Relaxed structures: Co on Ge(111)

The contact is strained to fit the semiconductor's face, in one or more orientations, and the learned potential PET-MAD chose the terminations. DFT then relaxed each cell, with the semiconductor's middle held.

A periodic cell with two interfaces (Co67Ge61), relaxed in r2SCAN:
128
Lattice="8.0266 0 0 -4.0133 6.9512 0 1.0613 -0.5954 37.0189" pbc="T T T"
Ge 4.013 0 1.229
Ge 8.027 0 1.229
Ge 2.007 3.476 1.229
Ge 6.02 3.476 1.229
Ge 2.007 1.159 2.048
Ge 6.02 1.159 2.048
Ge 0 4.634 2.048
Ge 4.013 4.634 2.048
Ge 2.007 1.159 4.506
Ge 6.02 1.159 4.506
Ge 0 4.634 4.506
Ge 4.013 4.634 4.506
Ge 0 2.317 5.325
Ge 4.013 2.317 5.325
Ge -2.007 5.793 5.325
Ge 2.007 5.793 5.325
Ge 0.009 2.228 7.819
Ge 3.943 2.381 7.769
Ge -1.997 5.702 7.819
Ge 1.935 5.856 7.769
Ge 8.035 -0.13 8.643
Ge 3.918 0.089 8.616
Ge 6.028 3.347 8.649
Ge 1.913 3.564 8.616
Ge 3.982 0.825 11
Ge 5.963 2.43 10.993
Ge 1.976 4.3 11
Ge 3.945 5.92 10.991
Ge 0.94 1.629 12.313
Ge -1.066 5.105 12.302
Co 6.928 0.575 12.383
Co 2.986 2.665 12.367
Co 4.916 4.049 12.373
Co 0.975 6.142 12.37
Co 4.955 1.633 13.248
Co -1.058 2.849 13.242
Co 2.947 5.11 13.248
Co -3.068 6.324 13.239
Co 2.953 0.411 13.264
Co 0.948 3.886 13.263
Co 5.948 -0.111 14.568
Co -0.082 1.066 14.649
Co 3.942 3.362 14.572
Co -2.09 4.543 14.634
Co 1.957 2.178 14.66
Co -0.048 5.653 14.655
Co 5.948 2.211 15.421
Co 3.94 5.687 15.42
Co 1.936 -0.116 15.493
Co 3.949 1.044 15.452
Co -0.068 3.357 15.495
Co 1.941 4.522 15.453
Co 6.958 0.476 16.811
Co 2.95 2.775 16.819
Co 4.951 3.953 16.8
Co 0.946 6.255 16.821
Co 0.939 1.624 16.876
Co -1.063 5.101 16.857
Co 2.942 0.47 17.688
Co 4.956 1.628 17.654
Co -1.075 2.782 17.678
Co 0.943 3.934 17.691
Co 2.945 5.111 17.654
Co -3.081 6.259 17.677
Co 5.982 -0.094 19.048
Co 3.965 3.374 18.993
Co -2.062 4.531 19.032
Co -0.054 5.683 19.028
Co -0.05 1.057 19.086
Co 1.949 2.201 19.082
Co 3.958 1.05 19.836
Co 1.951 4.525 19.835
Co 1.933 -0.102 19.941
Co 5.975 2.191 19.936
Co -0.057 3.343 19.938
Co 3.944 5.71 19.932
Co 4.998 3.978 21.14
Co 2.996 2.812 21.199
Co -1.03 5.112 21.21
Co 0.953 6.26 21.193
Co 6.998 0.493 21.362
Co 0.958 1.635 21.385
Co 2.954 0.466 22.081
Co 4.987 1.627 22.075
Co 0.953 3.939 22.076
Co 2.962 5.132 22.07
Co -1.159 2.969 22.337
Co -2.964 6.093 22.335
Co 5.756 -0.227 23.406
Co 2.251 2.37 23.442
Co -0.031 1.065 23.498
Ge 4.366 3.604 23.478
Co -0.329 5.522 23.45
Co 1.939 0.05 24.385
Co 0.08 3.264 24.382
Co 3.797 5.8 24.445
Ge 3.971 0.978 24.471
Co 5.979 2.014 24.46
Ge 1.899 4.563 24.454
Co -2.002 4.554 24.716
Ge 1.594 1.996 25.815
Ge 6.409 0.144 25.852
Ge -1.2 3.095 26.292
Ge -2.881 5.984 26.288
Ge 2.909 2.757 28.102
Ge 1.174 6.399 28.147
Ge -0.95 2.941 28.657
Ge -2.913 6.298 28.651
Ge 3.165 0.551 29.19
Ge 4.911 3.936 29.238
Ge 1.142 4.104 29.191
Ge 7.079 0.564 29.267
Ge 3.068 0.563 31.694
Ge 7.081 0.563 31.694
Ge 1.061 4.039 31.694
Ge 5.075 4.039 31.694
Ge 1.061 1.722 32.513
Ge 5.075 1.722 32.513
Ge -0.945 5.197 32.513
Ge 3.068 5.197 32.513
Ge 1.061 1.722 34.971
Ge 5.075 1.722 34.971
Ge -0.945 5.197 34.971
Ge 3.068 5.197 34.971
Ge -0.945 2.88 35.79
Ge 3.068 2.88 35.79
Ge -2.952 6.356 35.79
Ge 1.061 6.356 35.79

A periodic cell with two interfaces (Co145Ge108), relaxed in r2SCAN:
253
Lattice="-2.0067 10.4269 0 -8.0266 -6.9512 0 0.5079 -3.4014 40.2157" pbc="T T T"
Ge -8.027 -6.951 1.229
Ge -6.02 -3.476 1.229
Ge -8.027 0 1.229
Ge -4.013 0 1.229
Ge -6.02 3.476 1.229
Ge -2.007 3.476 1.229
Ge -4.013 6.951 1.229
Ge -8.027 -2.317 2.048
Ge -4.013 -2.317 2.048
Ge -6.02 1.159 2.048
Ge -2.007 1.159 2.048
Ge -8.027 4.634 2.048
Ge -4.013 4.634 2.048
Ge -2.007 8.11 2.048
Ge -8.027 -2.317 4.506
Ge -4.013 -2.317 4.506
Ge -6.02 1.159 4.506
Ge -2.007 1.159 4.506
Ge -8.027 4.634 4.506
Ge -4.013 4.634 4.506
Ge -2.007 8.11 4.506
Ge -8.027 -4.634 5.325
Ge -6.02 -1.159 5.325
Ge -2.007 -1.158 5.325
Ge -8.027 2.317 5.325
Ge -4.013 2.317 5.325
Ge -6.02 5.793 5.325
Ge -2.007 5.793 5.325
Ge -6.002 -1.195 7.748
Ge -6.028 5.785 7.747
Ge -1.999 5.77 7.717
Ge -2.079 -1.143 7.85
Ge -8.097 2.326 7.791
Ge -7.995 -4.67 7.887
Ge -3.987 2.309 7.869
Ge -8.014 -0.026 8.474
Ge -6.046 3.465 8.533
Ge -4.006 6.911 8.5
Ge -5.935 -3.481 8.704
Ge -1.966 3.531 8.729
Ge -0.082 -0.062 8.83
Ge -4.12 -0.017 8.753
Ge -8.059 -0.069 10.927
Ge -3.839 6.585 10.925
Ge -4.877 -3.303 11.02
Ge -6.007 3.322 10.987
Ge -1.967 4.74 10.974
Ge -2.005 8.655 10.979
Ge -5.177 -0.479 11.062
Ge -0.908 1.12 11.092
Co -3.251 -3.628 12.84
Ge -3.901 2.787 12.846
Ge -7.314 -2.718 12.932
Co -9.071 -1.067 12.943
Co -6.759 -0.302 12.927
Co -8.566 1.329 12.911
Co -6.233 2.026 12.921
Co -1.582 3.419 12.927
Ge -8.091 3.709 12.871
Co -3.428 5.153 12.912
Co -7.814 -5.069 12.992
Co -5.576 -4.381 12.995
Co -5.002 -1.972 12.985
Ge -2.696 -1.238 12.979
Co -0.367 -0.51 12.97
Co -2.188 1.11 13.028
Co -5.715 4.484 12.978
Co -2.901 7.537 13.001
Co -4.413 0.45 13.057
Co -2.036 4.847 14.893
Co -3.847 6.475 14.924
Co -1.499 7.218 14.916
Co -4.144 -4.655 14.979
Co -5.931 -3.022 15.029
Co -3.619 -2.312 15.036
Co -1.283 -1.565 15.035
Co -7.733 -1.365 15.017
Co -5.418 -0.634 14.973
Co -0.768 0.831 14.993
Co -7.206 1.004 14.973
Co -4.89 1.754 15.038
Co -9.008 2.626 15.001
Co -6.695 3.379 14.999
Co -4.36 4.109 15.013
Co -6.463 -5.408 15.099
Co -8.267 -3.756 15.053
Co -3.086 0.079 15.125
Co -2.564 2.47 15.05
Co -7.845 -5.09 17.039
Co -5.513 -4.354 17.032
Co -3.195 -3.63 17.043
Co -4.99 -1.974 17.026
Co -9.114 -1.066 17.003
Co -0.341 -0.511 17.021
Co -6.788 -0.329 17.013
Co -4.471 0.408 17.031
Co -2.133 1.135 17.044
Co -8.588 1.308 17.011
Co -6.26 2.049 16.993
Co -1.611 3.52 17.001
Co -5.731 4.422 16.983
Co -3.403 5.156 17.009
Co -2.879 7.525 17.003
Co -6.046 -6.748 17.061
Co -7.311 -2.706 17.058
Co -2.667 -1.255 17.082
Co -3.931 2.781 17.066
Co -4.144 -4.668 19.046
Co -3.623 -2.29 19.05
Co -7.744 -1.365 19.044
Co -4.357 4.126 19.044
Co -2.036 4.85 19.05
Co -3.825 6.499 19.04
Co -1.509 7.224 19.027
Co -6.998 -7.781 19.064
Co -6.469 -5.393 19.069
Co -8.267 -3.754 19.052
Co -5.943 -3.018 19.063
Co -1.289 -1.558 19.053
Co -5.417 -0.643 19.075
Co -3.093 0.09 19.079
Co -0.761 0.814 19.085
Co -7.213 1.009 19.05
Co -4.884 1.736 19.069
Co -2.556 2.469 19.076
Co -6.675 3.389 19.079
Co -6.056 -6.743 21.069
Co -7.849 -5.093 21.099
Co -5.517 -4.363 21.089
Co -3.197 -3.627 21.091
Co -7.318 -2.713 21.077
Co -4.991 -1.982 21.101
Co -2.666 -1.252 21.122
Co -9.115 -1.061 21.075
Co -0.348 -0.517 21.101
Co -6.787 -0.339 21.091
Co -4.465 0.398 21.077
Co -2.138 1.124 21.088
Co -8.587 1.309 21.084
Co -6.263 2.04 21.06
Co -3.943 2.779 21.059
Co -1.614 3.515 21.086
Co -5.734 4.424 21.091
Co -3.413 5.157 21.083
Co -2.882 7.535 21.111
Co -7.013 -7.764 23.142
Co -6.471 -5.393 23.115
Co -4.142 -4.66 23.113
Co -8.266 -3.755 23.125
Co -5.948 -3.019 23.084
Co -3.618 -2.29 23.122
Co -1.294 -1.547 23.138
Co -7.75 -1.378 23.108
Co -5.403 -0.65 23.115
Co -3.102 0.092 23.14
Co -0.775 0.815 23.137
Co -7.212 1.012 23.101
Co -4.894 1.732 23.133
Co -2.568 2.46 23.087
Co -6.684 3.387 23.087
Co -4.356 4.12 23.121
Co -2.042 4.858 23.089
Co -3.831 6.499 23.104
Co -1.511 7.227 23.101
Co -6.031 -6.728 25.123
Co -6.789 -0.365 25.067
Co -2.116 1.125 25.143
Co -8.597 1.322 25.102
Co -6.245 2.056 25.066
Co -3.936 2.777 25.06
Co -1.614 3.53 25.07
Co -5.733 4.443 25.105
Co -7.828 -5.097 25.167
Co -5.516 -4.344 25.159
Co -3.192 -3.609 25.206
Co -0.875 -2.873 25.201
Co -7.297 -2.716 25.154
Co -4.998 -1.993 25.181
Co -2.677 -1.239 25.191
Co -9.135 -1.065 25.178
Co -4.472 0.399 25.202
Co -3.421 5.178 25.156
Co -0.341 -0.506 25.278
Co -6.462 -5.386 27.145
Co -8.326 -3.742 27.084
Co -7.769 -1.411 27.111
Ge -7.186 0.92 27.122
Co -4.367 4.091 27.139
Co -6.902 -7.775 27.19
Co -4.127 -4.62 27.154
Co -1.798 -3.907 27.167
Co -5.983 -3.073 27.24
Co -3.636 -2.27 27.228
Co -1.319 -1.536 27.232
Co -5.438 -0.687 27.165
Co -3.132 0.107 27.18
Co -4.949 1.798 27.247
Ge -2.6 2.478 27.209
Co -2.073 4.843 27.178
Co -1.499 7.263 27.176
Co -0.78 0.855 27.336
Ge -6.62 3.486 27.351
Ge -6.443 -1.693 29.149
Ge -4.625 0.412 29.14
Ge -7.472 -4.342 29.155
Ge -3.256 -3.666 29.174
Ge 0.09 -1.87 29.185
Ge -9.118 -1.069 29.15
Ge -1.937 -0.177 29.24
Ge -3.537 4.846 29.224
Ge -6.448 -6.678 29.326
Ge -5.449 0.109 31.537
Ge -3.516 3.656 31.495
Ge -1.476 7.035 31.505
Ge -5.507 -6.855 31.613
Ge -7.548 -3.45 31.564
Ge -3.533 -3.379 31.603
Ge -1.541 0.098 31.667
Ge -3.495 -5.688 32.429
Ge -1.502 -2.251 32.427
Ge -5.538 -2.226 32.397
Ge -7.494 1.237 32.365
Ge -3.512 1.32 32.435
Ge -1.511 4.72 32.431
Ge -7.515 -5.738 32.475
Ge -7.519 -5.719 34.891
Ge -3.505 -5.719 34.891
Ge -5.512 -2.243 34.891
Ge -1.499 -2.243 34.891
Ge -7.519 1.233 34.891
Ge -3.505 1.233 34.891
Ge -1.499 4.708 34.891
Ge -7.519 -8.036 35.71
Ge -5.512 -4.56 35.71
Ge -1.499 -4.56 35.71
Ge -7.519 -1.084 35.71
Ge -3.505 -1.084 35.71
Ge -5.512 2.391 35.71
Ge -1.499 2.391 35.71
Ge -7.519 -8.036 38.168
Ge -5.512 -4.56 38.168
Ge -1.499 -4.56 38.168
Ge -7.519 -1.084 38.168
Ge -3.505 -1.084 38.168
Ge -5.512 2.391 38.168
Ge -1.499 2.391 38.168
Ge -5.512 -6.877 38.987
Ge -7.519 -3.401 38.987
Ge -3.505 -3.401 38.987
Ge -5.512 0.074 38.987
Ge -1.499 0.074 38.987
Ge -3.505 3.55 38.987
Ge -1.499 7.025 38.987

A periodic cell with two interfaces (Co64Ge47), relaxed in r2SCAN:
111
Lattice="0 6.9512 0 -6.0199 -3.4756 0 -0.7766 1.31 39.321" pbc="T T T"
Ge -4.013 0 1.229
Ge -6.02 3.476 1.229
Ge -2.007 3.476 1.229
Ge -6.02 1.159 2.048
Ge -2.007 1.159 2.048
Ge -4.013 4.634 2.048
Ge -6.02 1.159 4.506
Ge -2.007 1.158 4.506
Ge -4.013 4.634 4.506
Ge -6.02 -1.159 5.325
Ge -4.013 2.317 5.325
Ge -2.007 5.793 5.325
Ge -6.022 -1.17 7.787
Ge -4.002 2.314 7.789
Ge -2.002 5.798 7.789
Ge -4.001 -0.015 8.601
Ge -5.999 3.47 8.614
Ge -1.998 3.472 8.607
Ge -3.682 -0.212 11.034
Ge -2.347 3.277 11.042
Ge -6.017 3.889 11.044
Ge -6.004 1.116 11.463
Co -1.992 1.166 12.234
Co -4.016 4.618 12.283
Co -4.529 0.265 13.212
Co -6.003 2.801 13.158
Co -1.486 3.813 13.208
Ge -6.005 -1.594 13.317
Ge -3.627 2.505 13.295
Ge -2.362 6.03 13.287
Co -4.816 3.612 15.205
Co -4.825 1.329 15.345
Co -2.803 4.718 15.331
Co -2.852 0.149 15.399
Co -0.828 1.215 15.436
Co -0.825 5.862 15.416
Co -4.793 -1.051 15.457
Co -2.745 2.438 15.5
Co -0.735 3.564 15.453
Co -4.129 2.447 17.418
Co -6.124 3.586 17.393
Co -2.143 5.921 17.42
Co -6.138 -1.054 17.479
Co -4.136 0.132 17.458
Co -6.132 1.279 17.531
Co -2.115 3.615 17.473
Co -4.126 4.744 17.5
Co -2.117 1.278 17.571
Co -4.805 -1.04 19.568
Co -2.805 0.106 19.583
Co -4.799 1.278 19.587
Co -0.783 1.266 19.597
Co -2.807 2.437 19.573
Co -4.81 3.587 19.563
Co -0.792 3.582 19.579
Co -2.793 4.751 19.582
Co -0.802 5.914 19.555
Co -6.137 1.292 21.638
Co -2.123 1.29 21.643
Co -4.129 4.76 21.629
Co -6.143 -1.027 21.679
Co -4.13 0.137 21.667
Co -4.134 2.45 21.693
Co -6.135 3.604 21.676
Co -2.122 3.611 21.665
Co -2.126 5.928 21.685
Co -4.804 -1.041 23.719
Co -2.799 2.433 23.747
Co -2.803 0.122 23.799
Co -4.811 1.279 23.803
Co -0.799 1.274 23.806
Co -4.805 3.597 23.794
Co -0.795 3.593 23.788
Co -2.798 4.753 23.792
Co -0.79 5.91 23.77
Co -6.126 -1.05 25.798
Co -4.155 0.142 25.812
Co -6.129 1.284 25.832
Co -4.119 2.444 25.832
Co -6.133 3.62 25.833
Co -2.135 3.605 25.838
Co -4.106 4.791 25.798
Co -2.126 5.924 25.825
Co -2.119 1.303 25.858
Ge -0.748 3.455 27.937
Ge -4.653 3.725 27.933
Ge -2.947 0.204 27.956
Ge -0.773 5.939 27.991
Co -0.778 1.227 28.175
Co -4.853 1.363 28.158
Co -2.7 4.799 28.175
Co -4.789 -1.02 29.128
Co -2.776 2.457 29.072
Ge -4.83 1.343 30.547
Ge -0.798 1.302 30.561
Ge -2.779 4.805 30.558
Ge -4.799 -0.99 31.548
Ge -2.795 2.478 31.541
Ge -0.788 5.954 31.52
Ge -4.79 -1.007 33.996
Ge -2.783 2.468 33.996
Ge -0.777 5.944 33.996
Ge -2.783 0.151 34.815
Ge -4.79 3.627 34.815
Ge -0.777 3.627 34.815
Ge -2.783 0.151 37.273
Ge -4.79 3.627 37.273
Ge -0.777 3.627 37.273
Ge -4.79 1.31 38.092
Ge -0.777 1.31 38.092
Ge -2.783 4.786 38.092
